Relaxed crystal structures

CoBe3B2 (P6/mmm), relaxed in r2SCAN:
{"group": "P6/mmm", "cell": {"a": 3.97, "c": 3.175}, "sites": [["Co", "1a", 0, 0, 0], ["Be", "3g", 0.5, 0, 0.5], ["B", "2c", "1/3", "2/3", 0]]}
